Relaxed structures: Im-3m Nb(110) on I-42d CuBS2(101)

10 cells of Nb(110) on 3 of CuBS2(101), with [1-11] along [11-1]; the film is strained by +0.7% and −0.6% in the plane and −0.2% along its normal. The learned potential PET-MAD placed the film on the substrate, for up to three pairs of terminations. DFT then relaxed up to 6 Å on each side of the interface, with the rest of the substrate held and the rest of the film rigid, and the same atoms of each slab alone.

The interface (B30Cu30Nb50S60), relaxed in r2SCAN+rVV10:
170
Lattice="-2.4872 5.1469 0 -12.4358 -5.1469 0 0 0 44.8" pbc="T T F"
S -11.225 -2 6.574
S -6.25 -2 6.574
S -3.763 3.147 6.574
S -11.457 1.064 7.203
S -6.483 1.064 7.203
S -1.509 1.064 7.203
B -12.168 -0.644 7.391
B -7.193 -0.644 7.391
B -2.219 -0.644 7.391
B -9.972 -2.586 7.879
B -7.485 2.561 7.879
B -2.511 2.561 7.879
S -13.757 -0.995 8.221
S -8.783 -0.995 8.221
S -3.808 -0.995 8.221
Cu -12.499 -4.419 8.949
Cu -10.011 0.728 8.949
Cu -5.037 0.728 8.949
S -10.921 -2.906 9.537
S -8.433 2.241 9.537
S -3.459 2.241 9.537
Cu -12.429 -1.292 10.031
Cu -7.454 -1.292 10.031
Cu -4.967 3.855 10.031
S -11.195 0.425 10.844
S -6.221 0.425 10.844
S -1.247 0.425 10.844
B -9.952 -3.274 11.163
B -7.465 1.873 11.163
B -2.49 1.873 11.163
S -13.942 -1.679 11.698
S -8.968 -1.679 11.698
S -6.481 3.468 11.698
B -9.949 -0.092 12.243
B -4.974 -0.092 12.243
B -2.487 5.055 12.243
S -11.192 -3.779 12.557
S -8.705 1.368 12.557
S -3.731 1.368 12.557
Cu -12.436 -2.064 13.331
Cu -7.462 -2.064 13.331
Cu -4.974 3.083 13.331
S -10.929 -0.477 13.876
S -5.955 -0.477 13.876
S -3.468 4.67 13.876
Cu -9.949 -4.037 14.42
Cu -7.462 1.11 14.42
Cu -2.487 1.11 14.42
S -13.679 -2.323 15.195
S -8.705 -2.323 15.195
S -6.218 2.824 15.195
B -9.949 -0.863 15.509
B -4.974 -0.862 15.509
B -2.487 4.284 15.509
S -11.455 -4.422 16.053
S -8.968 0.725 16.053
S -3.994 0.725 16.053
B -12.436 -2.835 16.598
B -7.462 -2.835 16.598
B -4.974 2.312 16.598
S -11.192 -1.375 16.912
S -6.218 -1.375 16.912
S -3.731 3.772 16.912
Cu -12.436 0.339 17.686
Cu -7.462 0.339 17.686
Cu -2.487 0.339 17.686
S -8.442 -3.22 18.231
S -5.955 1.927 18.231
S -0.981 1.927 18.231
Cu -9.949 -1.633 18.775
Cu -4.974 -1.633 18.775
Cu -2.487 3.514 18.775
S -13.679 0.081 19.55
S -8.705 0.081 19.55
S -3.731 0.081 19.55
B -12.436 -3.606 19.864
B -9.949 1.541 19.864
B -4.974 1.541 19.864
S -11.455 -2.018 20.408
S -6.481 -2.018 20.408
S -3.994 3.128 20.408
B -12.436 -0.431 20.953
B -7.462 -0.431 20.953
B -2.487 -0.431 20.953
S -11.192 1.029 21.267
S -6.218 1.029 21.267
S -1.244 1.029 21.267
Cu -9.949 -2.404 22.041
Cu -7.462 2.743 22.041
Cu -2.487 2.743 22.041
S -13.4 -0.8 22.563
S -8.504 -0.774 22.573
S -3.433 -0.846 22.576
Cu -12.401 -4.368 23.09
Cu -5.014 0.704 23.184
Cu -10.01 0.81 23.153
S -6.325 -2.58 23.842
S -11.206 -2.633 23.888
S -3.676 2.344 23.981
B -7.592 -1.15 24.237
B -12.404 -1.135 24.184
B -4.893 3.9 24.165
S -1.34 0.244 24.756
S -11.455 0.449 24.838
S -6.614 0.427 24.813
B -7.605 2.093 25.207
B -10.003 -3.084 25.312
B -2.235 1.89 25.292
S -13.69 -1.62 25.517
S -6.254 3.487 25.496
S -8.771 -1.65 25.69
Cu -10.219 0.064 26.799
S -8.468 1.89 26.997
Cu -3.223 4.423 26.952
S -10.855 -3.408 27.093
Cu -6.562 0.363 27.109
Cu -5.037 2.539 27.113
Cu -12.215 -1.427 27.156
Cu -4.132 -0.166 27.205
S -2.32 1.386 27.247
Nb -7.487 -2.181 28.8
Nb -12.737 -3.723 28.895
Nb -8.716 0.307 29.025
Nb -11.914 0.821 28.956
Nb -6.837 2.48 29.048
Nb -10.606 -1.682 29.079
Nb -13.998 -1.133 29.072
Nb -2.311 -0.632 29.127
Nb -3.622 1.99 29.163
Nb -5.569 -0.123 29.375
Nb -11.096 -3.967 31.339
Nb -12.341 -1.389 31.34
Nb -10.373 0.617 31.339
Nb -8.413 2.667 31.34
Nb -9.101 -1.964 31.359
Nb -7.194 0.089 31.428
Nb -1.887 1.709 31.39
Nb -5.191 2.201 31.443
Nb -3.132 4.277 31.366
Nb -3.896 -0.385 31.472
Nb -12.732 -3.738 33.684
Nb -7.509 -2.194 33.684
Nb -10.742 -1.68 33.684
Nb -13.976 -1.165 33.684
Nb -2.286 -0.65 33.684
Nb -5.519 -0.135 33.684
Nb -8.753 0.379 33.684
Nb -11.986 0.894 33.684
Nb -3.53 1.923 33.684
Nb -6.763 2.438 33.684
Nb -11.117 -3.993 36.024
Nb -9.127 -1.934 36.024
Nb -12.361 -1.419 36.024
Nb -3.904 -0.39 36.024
Nb -7.138 0.125 36.024
Nb -10.371 0.639 36.024
Nb -1.915 1.669 36.024
Nb -5.148 2.184 36.024
Nb -8.381 2.698 36.024
Nb -3.158 4.242 36.024
Nb -12.739 -3.735 38.245
Nb -7.516 -2.19 38.245
Nb -10.749 -1.676 38.245
Nb -13.982 -1.161 38.245
Nb -2.293 -0.646 38.245
Nb -5.526 -0.132 38.245
Nb -8.759 0.383 38.245
Nb -11.993 0.898 38.245
Nb -3.536 1.927 38.245
Nb -6.77 2.442 38.245

The strained slab of Im-3m Nb(110) alone (Nb50), relaxed in r2SCAN+rVV10:
50
Lattice="-2.4872 5.1469 0 -12.4358 -5.1469 0 0 0 22.4" pbc="T T F"
Nb -12.769 -3.737 6.677
Nb -7.545 -2.193 6.677
Nb -10.778 -1.676 6.677
Nb -14.012 -1.164 6.677
Nb -2.321 -0.648 6.677
Nb -5.555 -0.134 6.677
Nb -8.789 0.38 6.676
Nb -12.021 0.896 6.676
Nb -3.565 1.926 6.676
Nb -6.798 2.44 6.677
Nb -11.146 -3.995 8.883
Nb -5.923 -2.45 8.883
Nb -9.156 -1.936 8.883
Nb -12.39 -1.421 8.883
Nb -3.933 -0.391 8.883
Nb -7.166 0.123 8.883
Nb -10.4 0.638 8.883
Nb -1.943 1.667 8.883
Nb -5.177 2.182 8.883
Nb -3.187 4.24 8.883
Nb -12.756 -3.738 11.201
Nb -7.533 -2.194 11.201
Nb -10.766 -1.68 11.201
Nb -13.999 -1.165 11.201
Nb -2.31 -0.65 11.201
Nb -5.543 -0.135 11.201
Nb -8.776 0.379 11.201
Nb -12.009 0.894 11.201
Nb -3.553 1.923 11.201
Nb -6.786 2.438 11.201
Nb -11.14 -3.993 13.541
Nb -5.918 -2.449 13.541
Nb -9.151 -1.934 13.541
Nb -12.384 -1.419 13.541
Nb -3.928 -0.39 13.541
Nb -7.161 0.125 13.541
Nb -10.394 0.639 13.541
Nb -1.938 1.669 13.541
Nb -5.171 2.183 13.541
Nb -3.182 4.242 13.541
Nb -12.762 -3.735 15.762
Nb -7.539 -2.191 15.762
Nb -10.772 -1.676 15.762
Nb -14.006 -1.161 15.762
Nb -2.316 -0.646 15.762
Nb -5.549 -0.132 15.762
Nb -8.783 0.383 15.762
Nb -12.016 0.898 15.762
Nb -3.56 1.927 15.762
Nb -6.793 2.442 15.762

The interface (B30Cu30Nb50S60), relaxed in r2SCAN+rVV10:
170
Lattice="-2.4872 5.1469 0 -12.4358 -5.1469 0 0 0 44.8" pbc="T T F"
S -13.084 -0.059 6.676
S -8.109 -0.059 6.676
S -3.135 -0.059 6.676
Cu -9.862 -1.193 6.827
Cu -4.887 -1.193 6.827
Cu -2.4 3.954 6.827
Cu -12.195 -3.938 7.648
Cu -9.708 1.209 7.648
Cu -4.734 1.209 7.648
S -11.245 -2.009 8.197
S -6.271 -2.009 8.197
S -3.783 3.138 8.197
B -12.481 -0.499 8.443
B -7.507 -0.499 8.443
B -2.533 -0.499 8.443
S -11.454 1.075 9.014
S -6.479 1.075 9.014
S -1.505 1.075 9.014
B -9.939 -2.486 9.575
B -7.451 2.661 9.575
B -2.477 2.661 9.575
S -13.689 -1.021 9.885
S -8.715 -1.021 9.885
S -3.74 -1.021 9.885
Cu -12.448 -4.452 10.657
Cu -9.961 0.695 10.657
Cu -4.987 0.695 10.657
S -10.921 -2.882 11.201
S -8.434 2.265 11.201
S -3.46 2.265 11.201
Cu -12.436 -1.294 11.745
Cu -7.462 -1.294 11.745
Cu -4.974 3.853 11.745
S -11.192 0.421 12.519
S -6.218 0.42 12.519
S -1.244 0.42 12.519
B -9.949 -3.266 12.833
B -7.462 1.881 12.833
B -2.487 1.881 12.833
S -13.942 -1.679 13.378
S -8.968 -1.679 13.378
S -6.481 3.468 13.378
B -9.949 -0.092 13.922
B -4.974 -0.092 13.922
B -2.487 5.055 13.922
S -11.192 -3.779 14.236
S -8.705 1.368 14.236
S -3.731 1.368 14.236
Cu -12.436 -2.064 15.011
Cu -7.462 -2.064 15.011
Cu -4.974 3.083 15.011
S -10.929 -0.477 15.555
S -5.955 -0.477 15.555
S -3.468 4.67 15.555
Cu -9.949 -4.037 16.099
Cu -7.462 1.11 16.099
Cu -2.487 1.11 16.099
S -13.679 -2.323 16.874
S -8.705 -2.323 16.874
S -6.218 2.824 16.874
B -9.949 -0.863 17.188
B -4.974 -0.862 17.188
B -2.487 4.284 17.188
S -11.455 -4.422 17.733
S -8.968 0.725 17.733
S -3.994 0.725 17.733
B -12.436 -2.835 18.277
B -7.462 -2.835 18.277
B -4.974 2.312 18.277
S -11.192 -1.375 18.591
S -6.218 -1.375 18.591
S -3.731 3.772 18.591
Cu -12.436 0.339 19.366
Cu -7.462 0.339 19.366
Cu -2.487 0.339 19.366
S -8.442 -3.22 19.91
S -5.955 1.927 19.91
S -0.981 1.927 19.91
Cu -9.949 -1.633 20.454
Cu -4.974 -1.633 20.454
Cu -2.487 3.514 20.454
S -13.679 0.081 21.229
S -8.705 0.081 21.229
S -3.731 0.081 21.229
B -12.436 -3.606 21.543
B -9.949 1.541 21.543
B -4.974 1.541 21.543
S -11.455 -2.018 22.087
S -6.481 -2.018 22.087
S -3.994 3.128 22.087
B -12.442 -0.429 22.597
B -7.445 -0.419 22.622
B -2.51 -0.422 22.628
S -11.201 1.029 22.938
S -1.274 1.037 22.944
S -6.191 1.026 22.989
Cu -9.94 -2.385 23.702
Cu -7.439 2.73 23.794
Cu -2.541 2.744 23.795
S -13.43 -0.793 24.19
S -8.398 -0.828 24.233
S -3.499 -0.733 24.26
Cu -9.911 0.727 24.722
Cu -12.553 -4.385 24.827
Cu -5.007 0.846 25.011
S -11.257 -2.728 25.507
S -8.735 2.364 25.638
B -12.363 -1.16 25.717
S -3.729 2.648 25.723
B -7.377 -1.279 25.787
B -4.913 4.099 25.812
S -11.364 0.315 26.382
S -1.631 0.525 26.54
S -6.367 0.095 26.655
B -9.965 -3.317 26.866
S -8.748 -1.848 27.124
S -13.684 -1.211 27.163
S -6.088 3.609 27.334
B -8.56 1.952 27.496
B -2.97 3.003 27.502
Nb -3.295 0.771 28.608
Nb -0.249 0.151 28.69
Nb -5.523 -1.069 28.823
Nb -12.121 0.075 28.84
Nb -6.776 1.492 28.825
Nb -7.602 -2.989 29.038
Nb -10.779 -2.591 28.952
Nb -8.876 -0.323 29.051
Nb -1.366 2.69 29.223
Nb -4.573 3.324 29.155
Nb -5.107 1.139 31.199
Nb -9.086 -2.849 31.279
Nb -12.242 -2.433 31.342
Nb -3.847 -1.381 31.271
Nb -7.104 -0.792 31.268
Nb -10.34 -0.261 31.291
Nb -13.537 0.128 31.277
Nb -1.823 0.556 31.272
Nb -8.296 1.796 31.287
Nb -3.033 3.148 31.357
Nb -10.651 -2.675 33.586
Nb -5.428 -1.131 33.586
Nb -8.661 -0.617 33.586
Nb -11.895 -0.102 33.586
Nb -0.205 0.413 33.586
Nb -3.438 0.928 33.586
Nb -6.672 1.442 33.586
Nb -9.905 1.957 33.586
Nb -1.448 2.986 33.586
Nb -4.682 3.501 33.586
Nb -9.036 -2.93 35.926
Nb -12.269 -2.415 35.926
Nb -3.813 -1.386 35.926
Nb -7.046 -0.871 35.926
Nb -10.28 -0.356 35.926
Nb -13.513 0.159 35.926
Nb -1.823 0.673 35.926
Nb -5.056 1.188 35.926
Nb -8.29 1.703 35.926
Nb -3.067 3.247 35.926
Nb -10.658 -2.671 38.147
Nb -5.434 -1.127 38.147
Nb -8.668 -0.613 38.147
Nb -11.901 -0.098 38.147
Nb -0.211 0.417 38.147
Nb -3.445 0.931 38.147
Nb -6.678 1.446 38.147
Nb -9.911 1.961 38.147
Nb -1.455 2.99 38.147
Nb -4.688 3.505 38.147
